Relaxed structures: Fm-3m Al(111) on Pmn21 WTe2(001)

19 cells of Al(111) on 6 of WTe2(001), with [5-3-2] along [310]; the film is strained by +2.4% and −1.2% in the plane and −0.2% along its normal. The learned potential PET-MAD placed the film on the substrate, for up to three pairs of terminations. DFT then relaxed up to 6 Å on each side of the interface, with the rest of the substrate held and the rest of the film rigid, and the same atoms of each slab alone.

The interface (Al114Te48W24), relaxed in r2SCAN+rVV10:
186
Lattice="10.4899 6.2794 0 -10.4899 6.2794 0 0 0 40.32" pbc="T T F"
Te -1.74 1.877 7.435
Te 1.756 1.877 7.435
Te -5.237 8.157 7.435
Te -1.74 8.157 7.435
Te 1.756 8.157 7.435
Te 5.253 8.157 7.435
Te -6.99 4.989 8.042
Te -3.493 4.989 8.042
Te 0.003 4.989 8.042
Te 3.5 4.989 8.042
Te 6.997 4.989 8.042
Te 0.003 11.268 8.042
W -3.49 2.506 9.41
W 0.007 2.506 9.41
W 3.503 2.506 9.41
W -3.49 8.785 9.41
W 0.007 8.785 9.41
W 3.503 8.785 9.41
W -8.743 6.552 9.621
W -5.247 6.552 9.621
W -1.75 6.552 9.621
W 1.747 6.552 9.621
W 5.243 6.552 9.621
W 8.74 6.552 9.621
Te -5.249 4.063 10.977
Te -1.752 4.063 10.977
Te 1.744 4.063 10.977
Te 5.241 4.063 10.977
Te -1.753 10.343 10.977
Te 1.744 10.343 10.977
Te 0 0.895 11.598
Te -6.993 7.175 11.598
Te -3.497 7.175 11.598
Te 0 7.175 11.598
Te 3.497 7.175 11.598
Te 6.993 7.175 11.598
Te -6.988 4.354 14.629
Te -3.495 4.355 14.63
Te 3.504 4.36 14.643
Te 6.992 4.358 14.64
Te 0.003 4.362 14.651
Te 0.004 10.631 14.652
Te -5.242 7.548 15.242
Te 5.247 7.538 15.242
Te -1.749 1.257 15.256
Te 1.75 1.264 15.252
Te -1.747 7.543 15.259
Te 1.758 7.535 15.264
W -5.242 3.742 16.605
W -1.766 3.745 16.613
W 1.76 3.747 16.617
W 5.247 3.744 16.62
W -1.76 10.026 16.619
W 1.773 10.021 16.614
W -6.977 5.979 16.806
W -3.503 5.979 16.81
W 0.003 5.979 16.827
W 3.525 5.975 16.826
W 6.98 5.977 16.82
W 0.011 12.256 16.821
Te -3.497 2.183 18.19
Te 0.006 2.178 18.183
Te 3.504 2.169 18.188
Te -3.501 8.452 18.195
Te 0.008 8.464 18.192
Te 3.517 8.462 18.198
Te -8.721 5.366 18.776
Te -5.243 5.37 18.769
Te -1.758 5.37 18.782
Te 1.761 5.367 18.788
Te 5.253 5.366 18.805
Te 8.744 5.374 18.785
Al -3.698 3.114 21.839
Al -5.365 5.428 21.848
Al -7.022 7.752 21.823
Al -4.251 8.082 21.813
Al 4.016 9.052 21.8
Al 0.706 1.137 21.89
Al -0.935 3.445 21.911
Al 1.812 3.77 21.929
Al 4.563 4.1 21.906
Al 7.33 4.429 21.933
Al -8.121 5.087 21.873
Al -2.607 5.766 21.905
Al 5.691 6.764 21.905
Al 8.444 7.093 21.906
Al -1.494 8.401 21.876
Al 1.256 8.721 21.867
Al -0.389 11.034 21.939
Al 0.158 6.091 21.978
Al 2.929 6.423 21.958
Al -0.748 1.821 24.249
Al 2.013 2.146 24.247
Al -5.174 3.806 24.226
Al -2.417 4.134 24.249
Al -6.825 6.122 24.237
Al -4.076 6.452 24.237
Al 4.216 7.455 24.247
Al 6.975 7.78 24.238
Al -5.728 8.759 24.231
Al -2.971 9.087 24.242
Al 2.567 9.75 24.235
Al 0.349 4.456 24.278
Al 3.109 4.791 24.274
Al 5.863 5.132 24.254
Al 8.631 5.463 24.256
Al -9.577 5.789 24.253
Al -1.315 6.78 24.264
Al 1.456 7.116 24.27
Al -0.198 9.415 24.254
Al -2.231 2.516 26.545
Al 0.53 2.847 26.545
Al 3.29 3.177 26.545
Al -6.647 4.499 26.545
Al -3.887 4.83 26.545
Al -1.127 5.16 26.545
Al 1.634 5.491 26.545
Al 4.394 5.821 26.545
Al 7.155 6.152 26.545
Al 9.915 6.482 26.545
Al -8.304 6.813 26.545
Al -5.543 7.143 26.545
Al -2.783 7.474 26.545
Al -0.022 7.804 26.545
Al 2.738 8.135 26.545
Al 5.499 8.465 26.545
Al -4.439 9.787 26.545
Al -1.679 10.118 26.545
Al 1.082 10.448 26.545
Al 0.714 1.194 28.836
Al -3.703 3.177 28.836
Al -0.942 3.508 28.836
Al 1.818 3.838 28.836
Al 4.579 4.169 28.836
Al 7.339 4.499 28.836
Al -8.12 5.16 28.836
Al -5.359 5.491 28.836
Al -2.599 5.821 28.836
Al 0.162 6.152 28.836
Al 2.922 6.482 28.836
Al 5.683 6.813 28.836
Al 8.443 7.143 28.836
Al -7.016 7.804 28.836
Al -4.255 8.135 28.836
Al -1.495 8.465 28.836
Al 1.266 8.796 28.836
Al 4.026 9.126 28.836
Al -0.39 11.109 28.836
Al -0.763 1.877 31.122
Al 1.997 2.207 31.122
Al -5.18 3.86 31.122
Al -2.42 4.19 31.122
Al 0.341 4.521 31.122
Al 3.101 4.851 31.122
Al 5.862 5.181 31.122
Al 8.622 5.512 31.122
Al -9.597 5.842 31.122
Al -6.837 6.173 31.122
Al -4.076 6.503 31.122
Al -1.315 6.834 31.122
Al 1.445 7.164 31.122
Al 4.205 7.495 31.122
Al 6.966 7.825 31.122
Al -5.732 8.817 31.122
Al -2.972 9.147 31.122
Al -0.211 9.478 31.122
Al 2.549 9.808 31.122
Al -2.241 2.554 33.434
Al 0.519 2.885 33.434
Al 3.28 3.215 33.434
Al -6.658 4.537 33.434
Al -3.898 4.868 33.434
Al -1.137 5.198 33.434
Al 1.623 5.529 33.434
Al 4.384 5.859 33.434
Al 7.144 6.19 33.434
Al 9.905 6.52 33.434
Al -8.315 6.851 33.434
Al -5.554 7.181 33.434
Al -2.794 7.512 33.434
Al -0.033 7.842 33.434
Al 2.727 8.173 33.434
Al 5.488 8.503 33.434
Al -4.45 9.825 33.434
Al -1.689 10.156 33.434
Al 1.071 10.486 33.434

The strained slab of Fm-3m Al(111) alone (Al114), relaxed in r2SCAN+rVV10:
114
Lattice="10.4899 6.2794 0 -10.4899 6.2794 0 0 0 25.6" pbc="T T F"
Al 0.698 1.216 7.026
Al -3.719 3.199 7.026
Al -0.958 3.53 7.026
Al 1.802 3.86 7.026
Al 4.562 4.191 7.026
Al 7.323 4.521 7.026
Al -8.136 5.182 7.026
Al -5.375 5.513 7.025
Al -2.615 5.843 7.026
Al 0.146 6.174 7.026
Al 2.906 6.504 7.026
Al 5.667 6.835 7.026
Al 8.427 7.165 7.026
Al -7.032 7.826 7.026
Al -4.271 8.157 7.026
Al -1.51 8.488 7.026
Al 1.25 8.818 7.026
Al 4.011 9.148 7.026
Al -0.406 11.131 7.026
Al -0.773 1.908 9.366
Al 1.987 2.239 9.366
Al -5.19 3.891 9.366
Al -2.429 4.221 9.366
Al 0.331 4.552 9.366
Al 3.091 4.883 9.366
Al 5.852 5.213 9.366
Al 8.612 5.543 9.366
Al -9.607 5.874 9.366
Al -6.846 6.205 9.366
Al -4.086 6.535 9.366
Al -1.325 6.865 9.366
Al 1.435 7.196 9.366
Al 4.196 7.526 9.366
Al 6.956 7.857 9.366
Al -5.742 8.848 9.366
Al -2.982 9.179 9.366
Al -0.221 9.509 9.366
Al 2.539 9.84 9.366
Al -2.252 2.6 11.654
Al 0.509 2.93 11.654
Al 3.269 3.261 11.654
Al -6.669 4.583 11.654
Al -3.908 4.913 11.654
Al -1.148 5.244 11.654
Al 1.613 5.574 11.654
Al 4.373 5.905 11.654
Al 7.134 6.235 11.654
Al 9.894 6.566 11.654
Al -8.325 6.896 11.654
Al -5.564 7.227 11.654
Al -2.804 7.557 11.654
Al -0.043 7.888 11.654
Al 2.717 8.218 11.654
Al 5.478 8.549 11.654
Al -4.46 9.871 11.654
Al -1.7 10.201 11.654
Al 1.061 10.532 11.654
Al 0.693 1.278 13.945
Al -3.724 3.261 13.945
Al -0.964 3.591 13.945
Al 1.797 3.922 13.945
Al 4.557 4.252 13.945
Al 7.318 4.583 13.945
Al -8.141 5.244 13.945
Al -5.38 5.574 13.945
Al -2.62 5.905 13.945
Al 0.141 6.235 13.945
Al 2.901 6.566 13.945
Al 5.662 6.896 13.945
Al 8.422 7.227 13.945
Al -7.037 7.888 13.945
Al -4.276 8.218 13.945
Al -1.516 8.549 13.945
Al 1.245 8.879 13.945
Al 4.005 9.21 13.945
Al -0.411 11.193 13.945
Al -0.785 1.96 16.231
Al 1.976 2.291 16.231
Al -5.201 3.943 16.231
Al -2.441 4.274 16.231
Al 0.32 4.604 16.231
Al 3.08 4.934 16.231
Al 5.841 5.265 16.231
Al 8.601 5.596 16.231
Al -9.618 5.926 16.231
Al -6.858 6.256 16.231
Al -4.097 6.587 16.231
Al -1.337 6.917 16.231
Al 1.424 7.248 16.231
Al 4.184 7.578 16.231
Al 6.945 7.909 16.231
Al -5.753 8.9 16.231
Al -2.993 9.231 16.231
Al -0.232 9.561 16.231
Al 2.528 9.892 16.231
Al -2.263 2.638 18.543
Al 0.498 2.968 18.543
Al 3.258 3.299 18.543
Al 6.019 3.629 18.543
Al -6.679 4.621 18.543
Al -3.919 4.951 18.543
Al -1.158 5.282 18.543
Al 1.602 5.612 18.543
Al 4.363 5.943 18.543
Al 7.123 6.273 18.543
Al 9.884 6.604 18.543
Al -8.336 6.934 18.543
Al -5.575 7.265 18.543
Al -2.815 7.595 18.543
Al -0.054 7.926 18.543
Al 2.706 8.256 18.543
Al 5.467 8.587 18.543
Al -1.711 10.239 18.543
Al 1.05 10.57 18.543
